Relaxed structures: Pmc21 ScAlN2(010) [wurtzite (10-10)] on Pbcn Rh2S3(001)

3 cells of ScAlN2(010) on 1 of Rh2S3(001), with [10-1] along [010]; the film is strained by +4.2% and −0.8% in the plane and −1.7% along its normal. The learned potential PET-MAD placed the film on the substrate, for up to three pairs of terminations. DFT then relaxed up to 6 Å on each side of the interface, with the rest of the substrate held and the rest of the film rigid, and the same atoms of each slab alone.

The interface (24 Al, 48 N, 32 Rh, 48 S and 24 Sc atoms), relaxed in r2SCAN+rVV10:
176
Lattice="5.9894 0 0 0 8.4855 0 0 0 60.48" pbc="T T F"
S 2.413 7.348 6.979
S 5.191 1.235 7.723
S 2.217 2.952 7.719
Rh 1.471 5.389 8.25
Rh 4.355 7.498 8.265
Rh 1.331 0.869 8.577
Rh 4.328 3.212 8.595
S 3.625 5.442 9.014
S 0.508 7.243 9.116
S 0.246 4.18 9.764
S 3.198 0.021 9.879
S 0.643 1.295 10.753
S 3.639 2.948 10.777
Rh 4.466 5.128 11.204
Rh 1.457 7.572 11.24
Rh 4.483 0.903 11.585
Rh 1.486 3.334 11.568
S 2.312 5.523 12.048
S 5.296 7.187 12.055
S 2.706 0 12.922
S 5.701 4.243 12.922
S 5.335 1.288 13.804
S 2.341 2.955 13.804
Rh 1.505 5.148 14.258
Rh 4.5 7.58 14.258
Rh 1.489 0.906 14.659
Rh 4.484 3.337 14.659
S 3.648 5.53 15.113
S 0.654 7.198 15.113
S 3.283 0 15.995
S 0.288 4.243 15.995
S 0.654 1.288 16.876
S 3.648 2.955 16.876
Rh 4.484 5.148 17.33
Rh 1.489 7.58 17.33
Rh 4.5 0.906 17.731
Rh 1.505 3.337 17.731
S 2.341 5.53 18.185
S 5.335 7.198 18.185
S 2.706 0 19.067
S 5.701 4.243 19.067
S 5.335 1.288 19.948
S 2.341 2.955 19.948
Rh 1.505 5.148 20.402
Rh 4.5 7.58 20.402
Rh 1.489 0.906 20.804
Rh 4.484 3.337 20.804
S 3.648 5.53 21.258
S 0.654 7.198 21.258
S 3.283 0 22.139
S 0.288 4.243 22.139
S 0.654 1.288 23.021
S 3.648 2.955 23.021
Rh 4.484 5.148 23.475
Rh 1.489 7.58 23.475
Rh 4.5 0.906 23.876
Rh 1.505 3.337 23.876
S 2.341 5.53 24.33
S 5.335 7.198 24.33
S 2.706 0 25.211
S 5.701 4.243 25.211
S 5.325 1.266 26.1
S 2.312 2.924 26.077
Rh 1.495 5.153 26.532
Rh 4.479 7.579 26.589
Rh 4.481 3.299 26.896
Rh 1.46 0.858 26.967
S 3.633 5.507 27.36
S 0.655 7.184 27.421
S 0.255 4.208 28.2
S 3.245 8.433 28.371
S 3.628 2.877 29.067
S 0.561 1.153 29.262
Rh 4.471 5.041 29.532
Rh 1.424 7.474 29.623
Rh 1.511 3.162 29.849
Rh 4.303 0.964 30.08
S 2.328 5.334 30.386
S 5.227 7.14 30.428
S 5.656 3.832 31.177
Sc 5.972 0.213 32.48
N 4.171 1.502 32.542
Sc 2.165 3.062 32.462
Sc 3.764 6.09 32.457
N 0.265 4.362 32.69
N 2.064 7.317 32.653
Al 2.841 0.384 33.428
Al 0.812 6.097 33.441
N 1.299 1.517 33.492
Al 4.876 3.118 33.451
N 3.386 4.306 33.514
N 5.228 7.128 33.563
N 3.268 0.076 35.237
N 5.304 2.862 35.234
N 1.301 5.691 35.193
Al 0.86 1.789 35.299
Al 2.851 4.622 35.29
Al 4.801 7.463 35.335
N 0.147 0.157 36.188
Sc 3.92 1.736 36.25
N 2.154 2.998 36.184
Sc 5.919 4.557 36.23
N 4.135 5.819 36.198
Sc 1.912 7.38 36.23
Sc 5.918 0.316 38.309
Sc 1.925 3.144 38.309
Sc 3.921 5.973 38.309
N 4.138 1.581 38.352
N 0.145 4.41 38.352
N 2.142 7.238 38.352
Al 2.839 0.373 39.235
Al 4.835 3.202 39.235
Al 0.842 6.03 39.235
N 1.303 1.463 39.337
N 3.299 4.292 39.337
N 5.296 7.12 39.337
N 3.3 0.05 41.013
N 5.296 2.879 41.013
N 1.303 5.707 41.013
Al 0.842 1.787 41.117
Al 2.839 4.615 41.117
Al 4.835 7.444 41.117
N 0.144 0.169 42
Sc 3.924 1.729 42.042
N 2.14 2.998 42
Sc 5.92 4.558 42.042
N 4.137 5.826 42
Sc 1.927 7.386 42.042
Sc 5.918 0.316 44.127
Sc 1.925 3.144 44.127
Sc 3.921 5.973 44.127
N 4.138 1.581 44.17
N 0.145 4.41 44.17
N 2.142 7.238 44.17
Al 2.839 0.373 45.052
Al 4.835 3.202 45.052
Al 0.842 6.03 45.052
N 1.303 1.463 45.154
N 3.299 4.292 45.154
N 5.296 7.12 45.154
N 3.3 0.05 46.831
N 5.296 2.879 46.831
N 1.303 5.707 46.831
Al 0.842 1.787 46.934
Al 2.839 4.615 46.934
Al 4.835 7.444 46.934
N 0.144 0.169 47.818
N 2.14 2.998 47.818
N 4.137 5.826 47.818
Sc 3.924 1.729 47.86
Sc 5.92 4.558 47.86
Sc 1.927 7.386 47.86
Sc 5.923 0.318 49.939
Sc 1.93 3.147 49.939
Sc 3.926 5.975 49.939
N 4.14 1.581 49.982
N 0.147 4.409 49.982
N 2.143 7.238 49.982
Al 2.838 0.38 50.832
Al 4.834 3.209 50.832
Al 0.841 6.037 50.832
N 1.306 1.466 50.934
N 3.303 4.295 50.934
N 5.299 7.123 50.934
N 3.306 0.049 52.627
N 5.302 2.877 52.627
N 1.309 5.706 52.627
Al 0.878 1.769 52.754
Al 2.874 4.597 52.754
Al 4.871 7.426 52.754
N 0.214 0.119 53.536
Sc 3.881 1.762 53.549
N 2.211 2.947 53.536
Sc 5.878 4.591 53.549
N 4.207 5.776 53.536
Sc 1.885 7.419 53.549

The slab of Pbcn Rh2S3(001) alone (32 Rh and 48 S atoms), relaxed in r2SCAN+rVV10:
80
Lattice="5.9894 0 0 0 8.4855 0 0 0 38.4" pbc="T T F"
S 2.413 7.348 7.117
S 5.191 1.235 7.862
S 2.217 2.952 7.857
Rh 1.471 5.389 8.388
Rh 4.355 7.498 8.404
Rh 1.331 0.869 8.715
Rh 4.328 3.212 8.734
S 3.625 5.442 9.152
S 0.508 7.243 9.254
S 0.246 4.18 9.902
S 3.198 0.021 10.018
S 0.643 1.295 10.891
S 3.639 2.948 10.915
Rh 4.466 5.128 11.342
Rh 1.457 7.572 11.379
Rh 4.483 0.903 11.723
Rh 1.486 3.334 11.707
S 2.312 5.523 12.186
S 5.296 7.187 12.193
S 2.706 0 13.061
S 5.701 4.243 13.061
S 5.335 1.288 13.942
S 2.341 2.955 13.942
Rh 1.505 5.148 14.396
Rh 4.5 7.58 14.396
Rh 1.489 0.906 14.797
Rh 4.484 3.337 14.797
S 3.648 5.53 15.251
S 0.654 7.198 15.251
S 3.283 0 16.133
S 0.288 4.243 16.133
S 0.654 1.288 17.015
S 3.648 2.955 17.015
Rh 4.484 5.148 17.468
Rh 1.489 7.58 17.468
Rh 4.5 0.906 17.87
Rh 1.505 3.337 17.87
S 2.341 5.53 18.324
S 5.335 7.198 18.324
S 2.706 0 19.205
S 5.701 4.243 19.205
S 5.335 1.288 20.087
S 2.341 2.955 20.087
Rh 1.505 5.148 20.541
Rh 4.5 7.58 20.541
Rh 1.489 0.906 20.942
Rh 4.484 3.337 20.942
S 3.648 5.53 21.396
S 0.654 7.198 21.396
S 3.283 0 22.277
S 0.288 4.243 22.277
S 0.654 1.288 23.159
S 3.648 2.955 23.159
Rh 4.484 5.148 23.613
Rh 1.489 7.58 23.613
Rh 4.5 0.906 24.014
Rh 1.505 3.337 24.014
S 2.341 5.53 24.468
S 5.335 7.198 24.468
S 2.706 0 25.35
S 5.701 4.243 25.35
S 5.309 1.279 26.231
S 2.307 2.945 26.217
Rh 1.485 5.138 26.703
Rh 4.476 7.575 26.713
Rh 4.456 3.33 27.04
Rh 1.461 0.874 27.087
S 3.633 5.531 27.542
S 0.646 7.192 27.536
S 0.232 4.248 28.425
S 3.257 8.41 28.515
S 3.514 2.997 29.159
S 0.615 1.193 29.288
Rh 4.344 5.073 29.726
Rh 1.374 7.434 29.695
Rh 4.468 1.123 30.022
Rh 1.37 3.233 30.042
S 2.231 5.456 30.611
S 5.259 7.201 30.622
S 5.38 3.211 31.308

The strained slab of Pmc21 ScAlN2(010) [wurtzite (10-10)] alone (24 Al, 48 N and 24 Sc atoms), relaxed in r2SCAN+rVV10:
96
Lattice="5.9894 0 0 0 8.4855 0 0 0 34.56" pbc="T T F"
Sc 5.859 0.356 6.786
N 4.186 1.542 6.828
Sc 1.866 3.184 6.786
N 0.193 4.37 6.828
Sc 3.862 6.013 6.786
N 2.19 7.199 6.828
Al 2.848 0.368 7.606
Al 4.844 3.196 7.606
Al 0.851 6.025 7.606
N 1.28 1.478 7.724
N 3.277 4.307 7.724
N 5.273 7.135 7.724
N 3.273 0.066 9.425
N 5.27 2.894 9.425
N 1.277 5.723 9.425
Al 0.813 1.809 9.525
Al 2.809 4.638 9.525
Al 4.806 7.466 9.525
N 0.125 0.175 10.382
Sc 3.9 1.743 10.426
N 2.122 3.004 10.382
Sc 5.897 4.572 10.426
N 4.118 5.832 10.382
Sc 1.904 7.4 10.426
Sc 5.895 0.327 12.505
N 4.115 1.592 12.548
Sc 1.902 3.155 12.505
N 0.123 4.421 12.548
Sc 3.899 5.984 12.505
N 2.119 7.249 12.548
Al 2.816 0.384 13.43
Al 4.812 3.213 13.43
Al 0.819 6.041 13.43
N 1.28 1.474 13.532
N 3.276 4.303 13.532
N 5.273 7.131 13.532
N 3.277 0.061 15.209
N 5.273 2.89 15.209
N 1.28 5.718 15.209
Al 0.82 1.798 15.312
Al 2.816 4.627 15.312
Al 4.813 7.455 15.312
N 0.121 0.18 16.195
Sc 3.901 1.74 16.238
N 2.117 3.009 16.195
Sc 5.897 4.569 16.238
N 4.114 5.837 16.195
Sc 1.904 7.397 16.238
Sc 5.895 0.327 18.322
Sc 1.902 3.155 18.322
Sc 3.899 5.984 18.322
N 4.115 1.592 18.365
N 0.123 4.421 18.365
N 2.119 7.249 18.365
Al 2.816 0.384 19.248
Al 4.812 3.213 19.248
Al 0.819 6.041 19.248
N 1.28 1.474 19.35
N 3.276 4.303 19.35
N 5.273 7.131 19.35
N 3.277 0.061 21.026
N 5.273 2.89 21.026
N 1.28 5.718 21.026
Al 0.82 1.798 21.13
Al 2.816 4.627 21.13
Al 4.813 7.455 21.13
N 0.121 0.18 22.013
N 2.117 3.009 22.013
N 4.114 5.837 22.013
Sc 3.901 1.74 22.055
Sc 5.897 4.569 22.055
Sc 1.904 7.397 22.055
Sc 5.9 0.329 24.134
Sc 1.907 3.158 24.134
Sc 3.904 5.986 24.134
N 4.117 1.592 24.178
N 0.124 4.42 24.178
N 2.121 7.249 24.178
Al 2.815 0.391 25.027
Al 4.811 3.22 25.027
Al 0.819 6.048 25.027
N 1.284 1.477 25.129
N 3.28 4.306 25.129
N 5.277 7.134 25.129
N 3.283 0.06 26.822
N 5.279 2.889 26.822
N 1.286 5.717 26.822
Al 0.855 1.78 26.949
Al 2.852 4.608 26.949
Al 4.848 7.437 26.949
N 0.192 0.13 27.731
Sc 3.859 1.773 27.744
N 2.188 2.958 27.731
Sc 5.855 4.602 27.744
N 4.184 5.787 27.731
Sc 1.862 7.43 27.744
